Relaxed crystal structures

MnFe2Co3 (P4/mmm), relaxed in PBEsol:
{"group": "P4/mmm", "cell": {"a": 2.812, "c": 8.444}, "sites": [["Mn", "1a", 0, 0, 0], ["Fe", "2g", 0, 0, 0.3338], ["Co", "1d", 0.5, 0.5, 0.5], ["Co", "2h", 0.5, 0.5, 0.1716]]}

FeCo4Al3 (R-3m), relaxed in r2SCAN:
{"group": "R-3m", "cell": {"a": 3.994, "c": 19.711}, "sites": [["Fe", "3a", 0, 0, 0], ["Co", "6c", 0, 0, 0.1242], ["Co", "6c", 0, 0, 0.3739], ["Al", "6c", 0, 0, 0.2498], ["Al", "3b", 0, 0, 0.5]]}
